Relaxed surfaces of NiPt2Zn (Cmmm)

Miller indices refer to the conventional cell with roughly a = 5.6 Å, b = 7.1 Å, c = 2.8 Å. A slab's termination, or an adsorbate's site, needn't be the most stable one. Unless it was free, the lattice is the bulk crystal's, which may come from another functional.

A (110) slab (2 Ni, 4 Pt and 2 Zn atoms, net moment 1.9 μB), relaxed in RPBE with the first 4 atoms held:
8
Lattice="2.8137 0 0 0 4.5726 0 0 0 20.8763" pbc="T T F"
Zn 0 1.779 5.737
Pt 1.407 4.091 5.923
Ni 0 0 8.079
Pt 1.407 2.286 8.079
Pt 1.407 0.608 10.27
Zn 0 2.889 10.287
Ni 0 1.181 12.438
Pt 1.407 3.45 12.469

A (110) slab with S added as an adsorbate (8 Ni, 16 Pt, 1 S and 8 Zn atoms, net moment 6.2 μB), relaxed in RPBE with the first 16 atoms held:
33
Lattice="5.6273 4.5726 0 -5.6273 4.5726 0 0 0 20.8763" pbc="T T F"
Zn 0 1.779 5.737
Zn -2.814 6.352 5.737
Zn 0 6.352 5.737
Zn 2.814 6.352 5.737
Pt -4.22 4.091 5.923
Pt -1.407 4.091 5.923
Pt 1.407 4.091 5.923
Pt 4.22 4.091 5.923
Ni 0 0 8.079
Pt -1.407 2.286 8.079
Pt 1.407 2.286 8.079
Ni -2.814 4.573 8.079
Ni 0 4.573 8.079
Ni 2.814 4.573 8.079
Pt -1.407 6.859 8.079
Pt 1.407 6.859 8.079
Zn -2.805 2.862 10.315
Zn -0.008 2.862 10.314
Zn 2.821 2.862 10.278
Pt -1.407 5.124 10.272
Pt -4.23 5.162 10.277
Pt 1.416 5.162 10.277
Pt 4.22 5.161 10.266
Zn -0.007 7.434 10.278
Ni -2.811 5.726 12.435
Ni -0.002 5.726 12.436
Ni 0.073 1.122 12.507
Pt 1.438 3.42 12.46
Pt -1.407 3.502 12.546
Ni 2.741 5.695 12.507
Pt -1.407 7.966 12.473
Pt 1.376 7.993 12.459
S -1.407 1.681 13.972
